Relaxed structures from a DFT study of anatase TiO2 with 1 Zn for Ti and 2 interstitial H in 8 formula units; lowest arrangement found, stress-free

They can include metastable forms, forms that only their symmetry keeps from distorting, and reference structures, such as a clean host or a free molecule. Many lattices were held, and may come from another functional. Learned potentials proposed many of the starting structures, and made any amorphous part.

A crystal, started in the anatase structure (2 H, 16 O, 7 Ti and 1 Zn atoms), loosely relaxed in PBEsol with the lattice free:
26
Lattice="3.7291 3.813 0.0114 3.7392 -3.8232 -0.0146 0.0041 -0.0322 -9.6936" pbc="T T T"
Ti 3.723 -3.794 -9.584
Ti 3.789 0.038 -9.625
O 3.76 -1.876 -9.252
O 3.736 1.914 -9.185
O 3.777 -3.805 -7.696
O 3.755 0.009 -7.608
Ti 3.76 -1.889 -7.291
Ti 3.76 1.921 -7.258
O 1.892 -1.879 -6.863
O 5.632 -1.908 -6.854
O 3.756 -2.203 -5.298
O 3.754 2.165 -5.2
Ti 1.952 -1.837 -4.837
Ti 1.915 1.808 -4.837
O 2.281 -0.007 -4.563
H 4.184 -0.012 -4.601
O 5.18 -0.014 -4.598
O 5.4 -2.058 -2.96
O 2.063 -1.851 -2.953
Ti 2.001 -0.006 -2.393
Zn 5.594 -0.013 -2.445
H 3.732 2.355 -2.049
O 3.744 3.344 -2
O 3.742 0.251 -1.902
O 1.849 0.069 -0.439
O 5.636 0.08 -0.25

A crystal, started in the anatase structure (2 H, 16 O, 7 Ti and 1 Zn atoms), loosely relaxed in PBEsol with the lattice free:
26
Lattice="3.7463 3.8323 0.0303 3.7318 -3.8178 -0.0146 -0.0193 -0.0554 -9.6673" pbc="T T T"
Ti 3.711 0.014 -9.628
Ti 0.046 -0.008 -9.507
O 3.742 -1.899 -9.231
O 3.752 1.901 -9.151
O 3.736 -3.835 -7.621
O 3.782 -0.015 -7.642
Ti 3.755 -1.881 -7.268
Ti 3.759 1.852 -7.225
O 1.88 -1.94 -6.844
O 1.892 1.884 -6.82
O 3.742 -1.663 -5.267
O 3.749 1.663 -5.169
Ti 1.942 -2 -4.829
Ti 5.65 -1.828 -4.811
H 0.452 -0.025 -4.565
O 1.443 -0.025 -4.573
O 5.916 -0.008 -4.535
O 2.089 -2.017 -2.931
O 5.438 -1.828 -2.932
Zn 1.909 0.015 -2.42
Ti 5.564 0.012 -2.37
H 3.814 2.351 -1.986
O 3.788 0.243 -1.937
O 3.774 3.338 -1.922
O 5.672 0.102 -0.424
O 1.877 0.094 -0.241

A crystal, started in the anatase structure (2 H, 16 O, 7 Ti and 1 Zn atoms), loosely relaxed in PBEsol with the lattice free:
26
Lattice="3.7792 3.8376 -0.0147 3.7583 -3.8167 0.0134 0.0015 0.0348 -9.6403" pbc="T T T"
Ti 3.736 0.092 -9.556
Ti 3.776 -3.694 -9.547
O 3.751 1.988 -9.286
O 3.768 -1.841 -9.232
O 3.802 0.084 -7.681
O 3.726 -3.739 -7.63
Ti 3.744 1.989 -7.261
Ti 3.813 -1.828 -7.199
O 5.654 -1.826 -6.989
O 1.873 -1.738 -6.857
O 3.721 -1.799 -5.274
O 3.822 1.774 -5.318
Ti 1.849 -1.788 -4.914
Zn 1.88 1.869 -4.851
H 6.973 0.037 -4.487
O 5.993 0.077 -4.365
O 1.708 -0.04 -4.283
O 5.373 1.886 -2.753
O 2.243 1.916 -2.628
H 3.232 1.9 -2.634
Ti 1.789 -0.135 -2.368
Ti 5.565 0.065 -2.273
O 3.758 -3.64 -1.955
O 3.762 -0.213 -2.047
O 1.882 -0.008 -0.378
O 5.635 0.088 -0.397

A crystal, started in the anatase structure (2 H, 16 O, 7 Ti and 1 Zn atoms), loosely relaxed in PBEsol with the lattice free:
26
Lattice="3.8063 3.7366 0.0259 3.7996 -3.73 -0.0026 -0.0289 -0.0352 -9.7583" pbc="T T T"
Ti 3.775 3.636 -9.665
H 2.315 -1.825 -9.362
O 3.305 -1.828 -9.31
O 4.04 1.881 -9.19
O 3.842 -3.687 -7.759
O 3.877 -0.008 -7.531
Ti 3.838 -1.822 -7.176
Ti 3.857 1.835 -7.217
O 1.92 -1.837 -6.797
O 1.951 1.867 -6.839
O 3.83 -1.911 -5.287
O 3.829 1.894 -5.195
Ti 1.928 -1.868 -4.86
Ti 1.937 1.867 -4.869
O 1.957 -0.009 -4.435
O 5.709 0.001 -4.435
O 5.414 -1.88 -2.888
O 2.178 -1.893 -2.816
Ti 1.967 0.032 -2.431
Ti 5.618 0.004 -2.418
H 3.808 2.18 -2.198
O 3.817 3.177 -2.16
O 3.794 0.32 -2.141
O 5.807 -0.093 -0.527
O 1.716 0.304 -0.548
Zn 3.815 0.081 0.005

A crystal, started in the anatase structure (2 H, 16 O, 7 Ti and 1 Zn atoms), relaxed in PBEsol with the lattice free:
26
Lattice="3.7558 3.7547 -0.0046 3.7565 -3.7555 0.0191 -0.018 0.0291 -9.721" pbc="T T T"
O 3.656 1.92 -9.409
O 3.724 -1.804 -9.295
O 6.983 0.126 -7.763
O 4.307 0.019 -7.728
H 5.319 0.057 -7.742
Ti 3.8 -1.927 -7.301
Zn 3.72 1.958 -7.318
O 1.927 -1.234 -6.899
H 1.9 -0.222 -6.879
O 1.804 1.448 -6.862
O 3.704 -1.909 -5.312
O 3.744 1.905 -5.23
Ti 1.853 1.864 -4.884
Ti 5.555 1.899 -4.808
O 5.587 -0.002 -4.478
O 1.879 0.022 -4.383
O 5.574 -1.856 -2.855
O 5.576 1.889 -2.882
Ti 5.599 0.003 -2.466
Ti 1.819 0.032 -2.435
O 3.701 0.012 -2.021
O 7.467 0.024 -2.031
O 5.589 0.054 -0.52
O 1.817 0.002 -0.425
Ti 3.707 0.052 -0.088
Ti 7.427 0 -0.03

A crystal, started in the anatase structure (2 H, 16 O, 7 Ti and 1 Zn atoms), relaxed in r2SCAN+rVV10 with the lattice free:
26
Lattice="3.7673 3.7669 -0.004 3.7682 -3.7678 0.0229 -0.0237 0.0336 -9.6668" pbc="T T T"
O 3.654 1.931 -9.371
O 3.74 -1.8 -9.249
O 4.292 0.035 -7.66
H 5.281 0.07 -7.675
O 7.038 0.13 -7.709
Ti 3.816 -1.932 -7.258
Zn 3.723 1.977 -7.276
O 1.928 -1.254 -6.882
H 1.907 -0.266 -6.859
O 1.813 1.496 -6.83
O 3.71 -1.918 -5.271
O 3.756 1.915 -5.185
Ti 1.864 1.87 -4.86
Ti 5.571 1.904 -4.773
O 5.596 -0.003 -4.458
O 1.883 0.023 -4.368
O 5.597 1.896 -2.855
O 5.595 -1.862 -2.822
Ti 1.822 0.036 -2.421
Ti 5.619 0.001 -2.449
O 3.713 0.011 -2.016
O 7.491 0.024 -2.027
O 5.607 0.065 -0.504
O 1.822 -0.003 -0.412
Ti 3.716 0.053 -0.09
Ti 7.449 -0.005 -0.022

A crystal, started in the anatase structure (2 H, 16 O, 7 Ti and 1 Zn atoms), relaxed in LDA with the lattice free:
26
Lattice="3.7225 3.7219 -0.001 3.7231 -3.7225 0.0169 -0.0198 0.0217 -9.6251" pbc="T T T"
O 3.623 1.895 -9.3
O 3.688 -1.802 -9.205
O 4.277 0.006 -7.651
H 5.303 0.046 -7.659
O 6.89 0.114 -7.676
Ti 3.756 -1.912 -7.23
Zn 3.687 1.928 -7.244
O 1.905 -1.217 -6.832
H 1.874 -0.192 -6.818
O 1.785 1.401 -6.802
O 3.672 -1.889 -5.259
O 3.706 1.89 -5.189
Ti 1.843 1.848 -4.835
Ti 5.513 1.885 -4.771
O 5.534 0.001 -4.44
O 1.862 0.019 -4.345
O 5.525 -1.843 -2.83
O 5.527 1.872 -2.85
Ti 1.804 0.027 -2.409
Ti 5.544 0.004 -2.443
O 3.668 0.01 -2.001
O 7.399 0.019 -2.007
O 5.537 0.052 -0.508
O 1.801 0 -0.413
Ti 3.676 0.047 -0.073
Ti 7.361 -0.003 -0.025
